Relaxed surfaces of NaCsAl2S2Te2 (C2/c)

Miller indices refer to the conventional cell with roughly a = 11.5 Å, b = 11.1 Å, c = 15.8 Å, beta = 98.2°. A slab's termination, or an adsorbate's site, needn't be the most stable one. Unless it was free, the lattice is the bulk crystal's, which may come from another functional.

A (10-1) slab (24 Al, 12 Cs, 12 Na, 24 S and 24 Te atoms), relaxed in r2SCAN+rVV10 with the first 36 atoms held:
96
Lattice="11.1732 0 0 0 18.8611 0 0 0 30.8604" pbc="T T F"
S 7.592 7.508 12.832
S 9.168 16.939 12.832
S 2.005 7.772 13.109
S 3.582 17.203 13.109
Al 2.212 0.057 13.697
Al 3.375 9.488 13.697
Te 3.582 2.246 13.897
Te 2.005 11.677 13.897
Cs 4.714 5.781 14.106
Cs 0.873 15.211 14.106
Te 10.366 5.243 14.355
Te 6.394 14.673 14.355
Al 0.664 7.329 14.879
Al 4.922 16.759 14.879
Na 8.5 1.677 15.192
Na 8.26 11.108 15.192
S 4.755 9.103 15.43
S 10.476 9.103 15.43
S 0.832 18.533 15.43
S 6.284 18.533 15.43
Na 8.26 7.098 15.669
Na 8.5 16.528 15.669
Al 4.922 1.447 15.982
Al 0.664 10.877 15.982
Te 6.394 3.533 16.506
Te 10.366 12.963 16.506
Cs 0.873 2.995 16.754
Cs 4.714 12.425 16.754
Te 2.005 6.529 16.964
Te 3.582 15.96 16.964
Al 3.375 8.718 17.164
Al 2.212 18.148 17.164
S 3.582 1.003 17.751
S 2.005 10.434 17.751
S 9.168 1.267 18.029
S 7.592 10.697 18.029
S 7.353 4.719 8.208
S 9.406 14.15 8.208
Te 7.527 8.7 8.943
Te 9.233 18.131 8.943
Cs 10.153 2.835 9.057
Al 8.408 6.362 9.129
Cs 6.607 12.266 9.057
Al 8.352 15.793 9.129
Te 4.204 2.469 9.35
Te 1.383 11.899 9.35
Al 5.902 4.276 9.924
Al 10.858 13.707 9.924
Na 2.811 8.314 10.32
Na 2.775 17.745 10.32
S 10.179 6.107 10.423
S 6.581 15.538 10.423
S 4.776 6.208 10.606
S 0.811 15.639 10.606
Al 6.198 7.913 11.1
Al 10.562 17.344 11.1
Na 2.734 4.037 11.386
Na 2.853 13.468 11.386
Cs 6.368 0.128 11.64
Cs 10.392 9.559 11.64
Te 0.687 0.671 11.661
Te 4.9 10.102 11.661
Te 7.456 3.59 12.027
Te 9.304 13.021 12.027
Al 8.881 5.727 12.276
Al 7.879 15.157 12.276
Al 7.879 3.049 18.584
Al 8.881 12.479 18.584
Te 9.304 5.185 18.833
Te 7.456 14.616 18.833
Te 4.9 8.104 19.199
Cs 10.392 8.647 19.22
Te 0.687 17.535 19.199
Cs 6.368 18.077 19.22
Na 2.853 4.738 19.474
Na 2.734 14.169 19.474
Al 10.562 0.862 19.761
Al 6.198 10.292 19.761
S 0.811 2.567 20.255
S 4.776 11.998 20.255
S 6.581 2.668 20.437
S 10.179 12.099 20.437
Na 2.775 0.461 20.54
Na 2.811 9.891 20.54
Al 10.858 4.499 20.936
Al 5.902 13.929 20.936
Te 1.383 6.307 21.51
Te 4.204 15.737 21.51
Al 8.352 2.413 21.732
Al 8.408 11.843 21.732
Cs 6.607 5.94 21.804
Cs 10.153 15.371 21.804
Te 9.233 0.075 21.917
Te 7.527 9.506 21.917
S 9.406 4.056 22.652
S 7.353 13.487 22.652

A (11-1) slab (24 Al, 12 Cs, 12 Na, 24 S and 24 Te atoms), relaxed in r2SCAN+rVV10 with the first 38 atoms held:
96
Lattice="7.9978 0 0 1.0996 17.5544 0 0 0 39.5423" pbc="T T F"
Te 5.972 3 15.574
Na 5.313 10.88 15.821
Na 0.932 2.169 15.979
Na 6.486 7.032 16.179
Na 3.205 15.875 16.337
Te 1.446 6.201 16.584
S 3.251 9.629 17.508
S 7.448 9.564 17.464
Cs 7.125 16 17.508
Al 1.389 8.42 17.95
Al 5.856 2.363 18.086
Te 1.339 13.072 18.099
Te 5.297 12.867 18.199
S 3.967 1.207 18.475
S 7.802 1.284 18.55
Al 7.411 11.456 18.778
Al 3.22 11.459 18.854
Te 5.89 4.728 19.141
Cs 1.966 3.99 19.496
Cs 5.259 8.278 20.047
Te 1.335 7.54 20.401
Al 4.005 0.808 20.688
Al 7.812 0.811 20.764
S 7.421 10.983 20.992
S 3.258 11.061 21.067
Te 3.027 16.955 21.343
Te 6.985 16.75 21.443
Al 1.369 9.905 21.457
Al 5.836 3.848 21.592
S 3.974 2.639 22.034
Cs 1.2 13.822 22.034
S 7.775 2.703 22.078
Te 5.779 6.067 22.958
Na 5.12 13.947 23.205
Na 0.739 5.235 23.363
Na 6.293 10.099 23.563
Na 1.912 1.388 23.721
Te 1.253 9.268 23.968
Te 7.963 16.634 8.047
Na 5.469 7.897 8.761
Na 2.765 15.891 9.212
Cs 7.328 13.196 9.913
S 3.382 6.804 10.14
S 7.571 6.797 10.127
Al 7.364 16.812 10.498
Al 1.476 6.019 10.839
Te 5.477 10.057 10.927
Te 1.499 10.266 10.92
S 5.335 15.792 11.033
S 1.167 15.713 11.4
Al 7.577 8.651 11.518
Al 3.396 8.645 11.553
Te 6.193 1.619 11.679
Cs 2.152 0.96 11.966
Cs 5.471 5.164 12.54
Te 1.487 4.561 12.887
Al 5.31 15.345 13.246
Al 1.133 15.267 13.563
S 3.465 8.045 13.715
S 7.595 7.983 13.679
Al 6.064 0.778 14.139
Al 1.559 6.933 14.114
Te 7.134 13.69 14.095
Te 3.296 13.894 14.059
S 5.268 17.181 14.589
Cs 1.384 10.868 14.755
S 1.088 17.222 14.79
Cs 5.841 1.4 24.787
S 7.237 12.6 24.752
S 3.056 12.641 24.953
Al 5.666 5.335 25.428
Al 1.161 11.49 25.403
Te 1.19 16.132 25.448
Te 5.029 15.928 25.483
S 3.76 4.222 25.827
S 7.628 4.285 25.864
Al 7.191 14.555 25.979
Al 3.014 14.477 26.296
Te 5.738 7.706 26.655
Cs 1.754 7.103 27.003
Cs 5.073 11.307 27.577
Te 1.032 10.649 27.863
Al 3.829 3.622 27.989
Al 7.645 3.616 28.024
S 7.157 14.109 28.142
S 2.99 14.03 28.509
Te 5.726 2.001 28.623
Te 1.748 2.21 28.615
Al 5.749 6.249 28.704
Al 0.961 13.01 29.044
S 3.843 5.464 29.402
S 7.652 5.471 29.416
Cs 8.994 16.626 29.629
Na 5.559 13.931 30.331
Na 1.756 4.371 30.782
Te 8.359 13.188 31.495

A (112) slab (24 Al, 12 Cs, 12 Na, 24 S and 24 Te atoms), relaxed in r2SCAN+rVV10 with the first 42 atoms held:
96
Lattice="7.9978 0 0 1.6793 23.6745 0 0 0 35.2872" pbc="T T F"
Cs 6.938 12.52 14.272
Na 3.398 0.823 14.597
S 1.129 15.39 14.564
S 4.931 15.371 14.64
Cs 3.072 18.443 14.685
Cs 8.997 23.447 15.127
S 1.263 2.825 15.248
S 5.46 2.844 15.172
Na 6.992 17.392 15.215
Cs 3.452 5.695 15.54
Al 7.322 3.684 16.147
Te 7.376 6.288 16.106
Al 3.048 11.775 16.292
Te 2.932 9.2 16.582
Al 1.092 14.828 16.798
Al 4.899 14.758 16.828
S 1.102 12.59 17.137
Na 7.972 9.872 17.217
S 4.937 12.547 17.236
Te 8.858 20.029 17.216
Te 4.9 20.195 17.373
Te 6.977 15.868 17.914
Na 2.225 2.516 18.071
Te 3.019 16.034 18.071
S 6.939 23.516 18.051
S 2.776 23.473 18.15
Al 2.786 21.235 18.489
Al 6.977 21.305 18.459
Te 7.265 3.189 18.705
Al 7.149 0.614 18.996
Al 2.875 8.704 19.14
Te 2.821 6.101 19.181
Cs 6.745 6.693 19.747
S 0.936 9.563 20.039
S 4.738 9.545 20.115
Na 4.884 18.671 20.072
Cs 2.879 12.616 20.16
Cs 8.804 17.62 20.602
S 6.946 20.691 20.647
Na 6.799 11.565 20.691
S 2.749 20.673 20.723
Cs 4.938 23.543 21.016
Te 3.208 17.782 8.003
Cs 7.208 18.305 8.558
Al 3.194 20.157 8.815
S 5.116 21.143 9.242
S 9.297 21.204 9.216
Cs 1.494 0.561 9.35
Al 3.221 17.376 10.678
Te 2.941 14.854 11.027
Na 5.292 0.134 11.216
Al 5.126 20.402 11.421
Al 9.291 20.576 11.426
S 1.343 18.332 11.528
S 5.139 18.165 11.573
Te 7.378 2.217 11.757
Te 3.385 2.385 11.932
Na 8.133 15.886 12.051
S 5.425 5.704 12.602
S 1.236 5.674 12.673
Te 3.268 21.739 12.652
Te 7.17 21.233 12.78
Al 5.5 3.559 13.013
Al 1.263 3.507 13.067
Na 2.256 8.47 13.075
Te 7.351 9.133 13.259
Al 7.293 6.605 13.5
Te 3.04 11.946 13.687
Al 3.069 14.5 13.656
Te 7.157 0.442 21.6
Al 8.807 21.563 21.631
Al 2.904 5.784 21.787
Te 2.846 3.255 22.028
Na 7.942 3.918 22.212
Al 0.936 8.882 22.221
Al 4.697 8.829 22.275
Te 4.706 14.829 22.507
S 0.963 6.715 22.614
Te 8.609 14.324 22.635
S 4.772 6.685 22.685
Na 3.743 20.176 23.236
Te 6.812 10.003 23.355
Te 2.819 10.172 23.53
S 6.738 17.897 23.714
S 2.536 17.731 23.759
Al 2.586 15.487 23.861
Al 6.751 15.661 23.866
Na 4.905 12.254 24.071
Te 8.936 21.209 24.26
Al 8.655 18.687 24.609
Cs 8.703 11.827 25.937
S 6.76 14.919 26.046
S 2.58 14.859 26.072
Al 8.682 15.905 26.472
Cs 4.668 17.758 26.729
Te 8.668 18.281 27.284

A (10-1) slab (40 Al, 20 Cs, 20 Na, 40 S and 40 Te atoms), relaxed in r2SCAN+rVV10 with the first 60 atoms held:
160
Lattice="11.1732 0 0 0 18.8611 0 0 0 40.6989" pbc="T T F"
Na 8.26 7.098 15.669
Na 8.5 16.528 15.669
Al 4.922 1.447 15.982
Al 0.664 10.877 15.982
Te 6.394 3.533 16.506
Te 10.366 12.963 16.506
Cs 0.873 2.995 16.754
Cs 4.714 12.425 16.754
Te 2.005 6.529 16.964
Te 3.582 15.96 16.964
Al 3.375 8.718 17.164
Al 2.212 18.148 17.164
S 3.582 1.003 17.751
S 2.005 10.434 17.751
S 9.168 1.267 18.029
S 7.592 10.697 18.029
Al 7.798 2.982 18.616
Al 8.961 12.413 18.616
Te 9.168 5.171 18.816
Te 7.592 14.602 18.816
Cs 10.3 8.706 19.025
Cs 6.459 18.136 19.025
Te 4.779 8.168 19.274
Te 0.807 17.598 19.274
Al 10.509 0.823 19.798
Al 6.251 10.254 19.798
Na 2.913 4.603 20.111
Na 2.673 14.033 20.111
S 0.697 2.597 20.349
S 6.419 2.597 20.349
S 4.889 12.028 20.349
S 10.341 12.028 20.349
Na 2.913 0.592 20.588
Na 2.673 10.023 20.588
Al 10.509 4.372 20.901
Al 6.251 13.802 20.901
Te 0.807 6.458 21.425
Te 4.779 15.888 21.425
Cs 6.459 5.92 21.674
Cs 10.3 15.35 21.674
Te 9.168 0.024 21.883
Te 7.592 9.454 21.883
Al 7.798 2.212 22.083
Al 8.961 11.643 22.083
S 9.168 3.928 22.67
S 7.592 13.359 22.67
S 3.582 4.192 22.948
S 2.005 13.623 22.948
Al 2.212 5.908 23.535
Al 3.375 15.338 23.535
Te 3.582 8.096 23.735
Te 2.005 17.527 23.735
Cs 0.873 2.2 23.945
Cs 4.714 11.631 23.945
Te 6.394 1.662 24.193
Te 10.366 11.093 24.193
Al 4.922 3.748 24.717
Al 0.664 13.179 24.717
Na 8.5 7.528 25.03
Na 8.26 16.958 25.03
S 7.404 5.454 8.127
S 9.356 14.885 8.127
Cs 10.237 3.354 8.919
Cs 6.522 12.785 8.919
Te 3.751 3.946 9.109
Al 8.568 6.982 9.106
Te 7.939 9.409 9.123
Te 1.836 13.377 9.109
Al 8.192 16.412 9.106
Te 8.82 18.839 9.123
Al 5.894 5.164 9.842
Al 10.866 14.595 9.842
S 10.327 6.508 10.372
S 6.433 15.939 10.372
S 5.038 7.113 10.637
S 0.549 16.544 10.637
Na 2.365 6.307 10.689
Na 3.221 15.737 10.689
Na 2.741 2.085 11.048
Na 2.846 11.515 11.048
Al 6.564 8.588 11.258
Al 10.195 18.018 11.258
Te 7.411 4.004 11.74
Te 9.349 13.435 11.74
Cs 6.149 0.456 11.771
Cs 10.611 9.887 11.771
Te 0.085 1.315 12.238
Al 9.016 5.997 12.2
Te 5.501 10.746 12.238
Al 7.744 15.428 12.2
S 7.912 7.841 12.921
S 8.847 17.272 12.921
S 2.201 8.003 13.095
S 3.386 17.434 13.095
Al 1.957 0.224 13.782
Al 3.63 9.654 13.782
Te 3.454 2.354 14.032
Cs 4.815 5.845 13.975
Te 2.132 11.784 14.032
Cs 0.772 15.276 13.975
Te 10.555 5.307 14.162
Te 6.205 14.738 14.162
Al 0.794 7.414 14.809
Al 4.793 16.844 14.809
Na 8.599 1.533 15.134
Na 8.161 10.963 15.134
S 10.534 9.123 15.366
S 6.226 18.554 15.366
S 4.872 9.086 15.545
S 0.714 18.517 15.545
S 0.714 5.539 25.154
S 4.872 14.97 25.154
S 6.226 5.502 25.332
S 10.534 14.933 25.332
Na 8.599 3.662 25.565
Na 8.161 13.093 25.565
Al 4.793 7.212 25.89
Al 0.794 16.642 25.89
Te 6.205 9.318 26.537
Te 10.555 18.749 26.537
Te 3.454 2.841 26.667
Cs 0.772 8.78 26.724
Te 2.132 12.272 26.667
Cs 4.815 18.211 26.724
Al 1.957 4.971 26.917
Al 3.63 14.402 26.917
S 3.386 6.622 27.604
S 2.201 16.053 27.604
S 8.847 6.784 27.778
S 7.912 16.215 27.778
Te 0.085 3.88 28.461
Al 7.744 8.628 28.499
Te 5.501 13.31 28.461
Al 9.016 18.059 28.499
Cs 6.149 4.739 28.928
Cs 10.611 14.169 28.928
Te 7.411 1.191 28.959
Te 9.349 10.621 28.959
Al 10.195 6.038 29.441
Al 6.564 15.468 29.441
Na 2.741 3.11 29.651
Na 2.846 12.541 29.651
Na 3.221 8.319 30.01
Na 2.365 17.749 30.01
S 0.549 7.512 30.062
S 5.038 16.943 30.062
S 6.433 8.118 30.327
S 10.327 17.548 30.327
Al 5.894 0.031 30.857
Al 10.866 9.461 30.857
Te 3.751 1.249 31.59
Te 8.82 5.217 31.576
Al 8.192 7.644 31.593
Te 1.836 10.679 31.59
Te 7.939 14.647 31.576
Al 8.568 17.074 31.593
Cs 10.237 1.841 31.78
Cs 6.522 11.271 31.78
S 9.356 9.171 32.572
S 7.404 18.602 32.572
